Relaxed structures: amorphous Co49Fe24Ta20B7

A learned potential made each cell by melting and quenching, and DFT then relaxed it at 0 K.

A cell of the glass, with its volume free (7 B, 49 Co, 24 Fe and 20 Ta atoms), relaxed in r2SCAN:
100
Lattice="10.6531 0 0 0 10.6531 0 0 0 10.6531" pbc="T T T"
Fe 4.798 8.218 0.001
Fe 10.337 9.09 0
B 0.356 7.104 0.168
Co 6.05 4.525 0.585
Fe 5.292 10.554 0.607
Fe 8.512 7.466 0.726
Ta 0.494 1.062 0.802
Co 10.338 5.274 0.915
Co 1.932 3.87 1.029
Fe 3.984 5.888 0.988
Co 3.223 1.996 1.053
Fe 5.692 2.254 1.309
Ta 8.305 3.016 1.321
Fe 7.597 0.561 1.397
Co 1.703 6.335 1.58
Ta 2.973 10.275 1.63
Co 6.546 8.973 1.849
Co 1.057 8.763 1.919
Co 6.1 6.596 2
Co 9.27 9.719 2.019
Co 4.085 3.79 2.226
Fe 10.624 3.286 2.341
Co 8.363 5.475 2.276
Co 10.111 7.258 2.327
Co 3.666 7.8 2.499
B 5.975 0.303 2.632
B 0.736 10.6 2.889
Co 6.385 4.205 2.979
Co 4.431 1.548 3.22
Ta 1.926 2.031 3.232
Co 8.063 7.765 3.236
Co 7.019 1.857 3.338
Co 10.533 5.248 3.315
Co 2.227 4.603 3.356
Ta 9.469 1.261 3.536
Co 4.674 9.769 3.563
B 7.093 6.021 3.776
Ta 1.569 6.961 3.933
Ta 4.511 5.695 3.998
Co 2.094 9.592 4.046
Co 5.834 7.821 4.05
Fe 7.459 9.96 4.066
Ta 8.445 3.821 4.432
Ta 10.181 9.092 4.354
B 5.761 0.603 4.547
Fe 9.423 6.449 4.902
Co 0.757 0.842 4.979
Ta 5.522 2.932 5.081
Co 3.549 8.161 5.122
Co 3.147 3.394 5.26
Ta 0.612 4.054 5.337
Ta 3.459 0.645 5.361
Co 6.674 5.157 5.432
Co 7.577 1.246 5.572
Co 7.468 7.534 5.83
Co 2.813 5.834 5.865
Ta 5.478 9.382 6.135
Fe 1.496 7.852 6.229
Co 9.416 10.622 6.178
Co 9.574 2.379 6.337
Co 5.027 6.883 6.366
Co 9.834 8.077 6.672
Fe 1.716 2.082 6.839
Co 8.811 5.072 6.915
Co 5.771 1.012 6.975
Co 7.062 3.196 7.021
Fe 4.816 4.706 7.001
Ta 1.146 10.088 6.992
Co 0.526 5.971 7.108
B 6.848 6.071 7.131
Fe 7.678 9.433 7.236
Fe 4.169 2.496 7.642
Fe 2.545 4.331 7.579
Fe 3.397 0.187 7.849
Co 8.039 0.941 7.982
Fe 0.337 3.76 7.969
Ta 3.332 8.146 8.065
Co 6.062 7.716 8.257
Co 10.636 1.343 8.493
Fe 9.737 9.778 8.518
Ta 8.473 7.178 8.551
Co 5.436 10.016 8.749
Ta 8.756 3.191 8.806
Fe 6.51 4.824 8.754
Co 0.673 7.814 8.758
Co 4.357 6.028 9.097
Fe 10.138 5.621 9.268
Fe 2.029 2.497 9.374
Ta 6.276 2 9.534
Co 1.664 10.22 9.595
Ta 1.923 5.486 9.748
Co 3.961 1.17 9.826
B 3.636 9.79 9.866
Co 4.107 3.72 9.993
Ta 7.518 9.535 10.037
Co 9.002 0.974 10.257
Co 10.608 3.266 10.393
Fe 8.183 5.083 10.434
Co 6.522 6.768 10.406
Fe 2.337 8.096 10.617

A cell of the glass, with its volume free (7 B, 49 Co, 24 Fe and 20 Ta atoms), relaxed in r2SCAN:
100
Lattice="10.6593 0 0 0 10.6593 0 0 0 10.6593" pbc="T T T"
Ta 2.456 6.171 0.069
Co 5.085 2.009 0.242
Co 0.394 7.814 0.226
Co 8.74 8.816 0.308
Co 2.652 3.222 0.511
Co 0.647 4.595 0.6
Ta 9.25 5.955 0.633
Co 7.163 0.428 0.709
Fe 8.445 3.051 0.682
Fe 4.488 9.969 0.695
Co 6.926 6.757 0.968
Co 0.138 10.28 0.969
Fe 4.705 7.493 1.083
Fe 0.491 2.257 1.378
Ta 4.912 4.696 1.388
Ta 2.721 0.872 1.507
Ta 2.14 8.68 1.63
B 8.938 10.14 1.895
Co 9.191 1.462 2.244
Co 6.714 2.428 2.162
Co 7.449 4.724 2.212
Fe 7.064 8.863 2.194
Fe 9.946 8.28 2.275
Co 5.443 0.413 2.397
Co 9.787 4.111 2.397
Co 0.695 6.316 2.486
Fe 3.106 6.436 2.473
Co 4.305 2.55 2.656
Ta 2.089 4.066 2.835
Co 4.296 8.802 3.019
Co 8.723 6.476 3.159
Co 7.621 0.241 3.339
Ta 6.025 6.671 3.402
B 2.533 10.036 3.434
Ta 0.272 10.453 3.564
B 4.149 5.169 3.708
Co 2.196 1.576 3.927
Co 0.039 2.467 3.863
Fe 5.959 4.071 3.897
Co 8.28 3.011 3.98
Fe 2.142 8.09 4.109
Co 4.084 0.355 4.237
B 3.905 6.895 4.177
Co 8.767 9.086 4.236
Co 10.51 4.82 4.4
Fe 5.996 9.407 4.466
Ta 6.13 1.642 4.716
Co 3.838 3.448 4.784
Ta 10.494 7.29 4.788
Co 9.125 1.058 5.037
Fe 2.369 5.766 5.038
Co 7.319 7.539 5.318
Ta 8.098 5.121 5.399
Co 1.609 3.397 5.464
Co 2.324 10.083 5.526
Fe 4.072 8.149 5.638
Co 4.971 5.749 5.685
Co 0.761 1.174 5.844
Fe 9.887 3.179 6.13
Co 10.299 9.667 6.295
Ta 7.622 10.265 6.332
Fe 5.749 3.595 6.378
Co 5.027 10.347 6.415
Co 1.525 7.978 6.469
Ta 3.552 1.601 6.589
Co 7.737 2.389 6.798
Ta 0.562 5.284 6.939
B 5.94 1.381 7.044
Co 3.32 4.067 7.14
Ta 9.106 7.413 7.203
Co 6.682 5.859 7.428
Ta 5.978 8.215 7.442
Fe 3.305 9.242 7.608
Co 1.259 2.612 7.675
Ta 3.405 6.513 7.713
Ta 9.679 1.045 7.837
Fe 1.557 0.132 7.864
B 5.092 4.833 7.939
Fe 8.594 4.764 8.101
Fe 5.493 2.737 8.579
Fe 8.412 9.409 8.606
Co 1.351 7.848 8.691
Fe 6.911 0.551 8.82
Co 1.869 4.588 8.969
Fe 4.518 0.219 9.055
Co 3.054 2.116 9.123
Co 7.884 2.719 9.083
Co 10.505 6.014 9.197
Co 7.828 6.932 9.345
Co 10.586 9.681 9.295
B 9.674 7.808 9.444
Ta 10.357 3.377 9.466
Fe 4.102 4.3 9.638
Fe 5.373 6.348 9.622
Co 3.843 8.226 9.657
Co 0.996 1.248 9.931
Fe 2.219 9.85 10.017
Co 6.868 4.584 10.176
Ta 6.334 8.859 10.163
Co 9.214 0.853 10.381

A cell of the glass, with its volume free (7 B, 49 Co, 24 Fe and 20 Ta atoms), relaxed in r2SCAN:
100
Lattice="10.6691 0 0 0 10.6691 0 0 0 10.6691" pbc="T T T"
Co 1.458 2.811 0.041
Fe 2.833 6.941 0.122
Co 8.262 2.383 0.439
Ta 5.58 3.544 0.433
B 4.62 7.902 0.441
Co 3.646 9.754 0.437
B 0.959 10.044 0.355
Co 3.612 1.81 0.645
Fe 10.014 4.7 0.732
Co 9.751 9.132 0.921
B 10.319 2.513 1.008
Co 7.504 9.304 1.019
Ta 5.945 0.738 1.08
Co 3.322 4.617 1.214
Co 5.384 6.189 1.288
Co 7.658 4.521 1.529
Co 1.722 8.606 1.505
Ta 8.013 6.88 1.597
Co 8.803 0.611 1.718
Co 1.661 0.841 1.657
Fe 1.403 5.943 1.918
Fe 5.556 8.78 2.04
Ta 1.35 3.365 2.416
Fe 6.995 2.514 2.699
Co 9.344 2.99 2.683
Fe 10.367 7.514 2.708
Ta 3.637 7.085 2.826
Ta 4.248 2.275 3.032
Ta 0.174 10.017 2.974
Ta 3.393 10.245 2.964
Fe 9.902 5.191 3.138
Ta 5.442 4.713 3.288
Ta 8.09 9.097 3.46
Fe 5.984 0.143 3.581
Co 6.272 7.078 3.637
Co 8.318 0.922 3.87
Fe 0.16 1.607 3.869
Co 7.778 4.661 3.938
Fe 1.835 8.382 4.058
Ta 2.884 4.677 4.499
Co 8.576 6.872 4.461
Co 2.376 2.052 4.708
Fe 0.65 6.385 4.693
Co 0.477 3.842 4.856
B 4.664 6.389 4.922
Co 4.49 8.759 4.872
Fe 6.311 2.486 4.989
Fe 1.699 10.474 5.223
Co 4.384 0.564 5.295
Ta 8.814 2.817 5.317
Fe 10.236 8.478 5.281
Fe 9.743 0.097 5.536
Co 6.714 8.19 5.641
Fe 2.801 7.056 5.723
Ta 7.091 0.021 5.904
Co 4.297 3.04 5.941
Ta 6.524 5.337 6.013
Fe 9.436 5.374 6.019
Co 0.536 1.76 6.247
Co 1.278 5.473 6.716
Co 2.137 3.373 6.808
Co 8.487 7.246 6.942
Co 2.761 9.024 6.889
Co 3.824 5.171 6.993
Fe 4.899 7.376 7.014
Co 2.962 1.062 7.171
Fe 5.613 1.632 7.325
Co 10.456 3.742 7.332
Co 4.982 9.943 7.271
Co 8.881 9.55 7.447
Fe 0.797 10.333 7.445
Co 8.056 3.704 7.559
Ta 0.287 7.606 7.619
Ta 9.034 1.36 7.977
Co 5.793 3.901 8.043
Co 6.752 8.482 8.051
B 6.943 0.013 8.234
Co 2.654 6.895 8.25
Co 7.11 6.087 8.445
Fe 1.033 2.092 8.498
B 3.141 10.127 8.519
Fe 9.493 5.625 8.731
Ta 3.6 3.016 8.99
Co 4.278 8.435 9.106
Co 4.496 0.712 9.292
Co 6.731 1.861 9.344
Ta 1.53 4.905 9.354
Ta 4.689 5.771 9.444
Fe 10.356 9.617 9.358
Co 8.656 7.928 9.464
Co 1.881 8.812 9.463
Co 9.906 3.262 9.576
Co 7.718 4.176 9.744
Co 2.11 0.569 9.814
Co 6.062 9.827 9.843
Fe 8.24 0.013 9.994
Co 6.447 7.588 10.295
Co 10.424 0.989 10.461
B 6.783 5.638 10.611
Ta 0.174 7.151 10.577

A cell of the glass, with its volume free (7 B, 49 Co, 24 Fe and 20 Ta atoms), relaxed in r2SCAN:
100
Lattice="10.6629 0 0 0 10.6629 0 0 0 10.6629" pbc="T T T"
Fe 6.141 8.928 0.035
Co 5.471 0.815 0.182
Co 8.63 8.637 0.346
Co 0.796 1.394 0.63
Fe 1.475 6.012 0.602
Co 9.43 6.438 0.667
B 5.767 5.813 0.897
Fe 3.982 9.69 0.867
Ta 5.052 3.201 0.951
Ta 7.832 4.394 1.007
Co 0.202 8.347 1.14
Co 1.759 10.099 1.088
Co 7.44 1.838 1.541
Co 3.849 5.394 1.597
Co 10.489 4.773 1.712
Ta 2.039 3.316 1.778
Fe 7.304 7.079 1.8
Co 2.457 7.815 1.799
Co 9.552 0.092 1.891
Co 3.369 1.208 1.883
Co 9.842 2.567 2.022
Ta 6.893 9.863 2.278
Ta 4.843 7.631 2.5
Co 6.066 5.056 2.731
Co 5.421 1.155 2.765
Fe 1.229 1.037 2.935
B 6.316 3.022 2.932
Fe 8.977 8.439 2.85
Fe 2.168 5.396 3.04
Co 0.969 9.369 3.168
Co 8.713 5.695 3.31
Ta 0.331 6.903 3.286
Co 4.206 3.329 3.411
Co 8.196 3.47 3.426
Co 3.344 9.751 3.382
Co 7.959 1.044 3.737
Co 10.619 4.185 3.919
Co 10.184 1.889 4.27
Ta 6.83 6.86 4.386
Co 2.597 7.618 4.438
Ta 4.065 5.544 4.549
Fe 9.727 10.202 4.476
Co 3.66 1.241 4.6
Co 5.489 10.29 4.557
Co 6.109 2.102 4.835
Co 7.527 9.277 4.853
Ta 1.962 3.166 4.981
Co 6.506 4.33 4.971
B 1.377 5.567 5.027
Fe 1.454 0.45 5.148
B 10.245 5.782 5.126
Co 9.213 7.502 5.082
Co 0.748 8.866 5.402
Fe 4.921 8.001 5.487
Fe 8.647 3.004 5.642
Fe 4.287 3.21 6.117
Ta 3.196 9.609 6.226
Ta 7.904 0.721 6.322
Co 0.182 4.338 6.416
Ta 8.417 5.371 6.457
Co 0.11 1.748 6.575
Co 2.636 5.313 6.616
Fe 5.096 1.022 6.663
Co 7.33 7.649 6.712
Co 9.216 9.116 6.739
Co 6.086 9.601 6.844
Ta 5.419 5.582 6.903
Ta 0.576 6.986 6.94
Co 6.753 3.102 7.175
Co 2.708 1.166 7.406
Fe 0.698 10.232 7.369
Fe 3.484 7.446 7.577
Ta 1.842 3.479 8.047
Ta 9.269 2.921 8.169
B 7.067 6.23 8.234
Co 9.291 0.356 8.406
B 3.719 5.05 8.427
Co 5.682 7.753 8.414
Co 6.663 0.821 8.543
B 10.101 8.927 8.501
Fe 8.892 7.142 8.595
Ta 4.688 2.731 8.702
Co 10.408 5.269 8.731
Fe 7.668 9.258 8.685
Ta 4.533 10.09 8.877
Co 0.738 1.382 8.987
Co 2.037 6.187 8.955
Co 8.111 4.829 9.196
Ta 1.974 9.017 9.331
Fe 5.664 4.975 9.537
Co 0.173 7.483 9.671
Co 7.055 2.694 9.854
Fe 2.91 1.54 10.189
Fe 3.027 4.298 10.234
Fe 7.058 6.815 10.206
Fe 0.436 3.655 10.331
Ta 4.064 7.09 10.273
Fe 10.319 10.142 10.254
Co 9.296 1.951 10.486
Fe 7.806 0.194 10.56
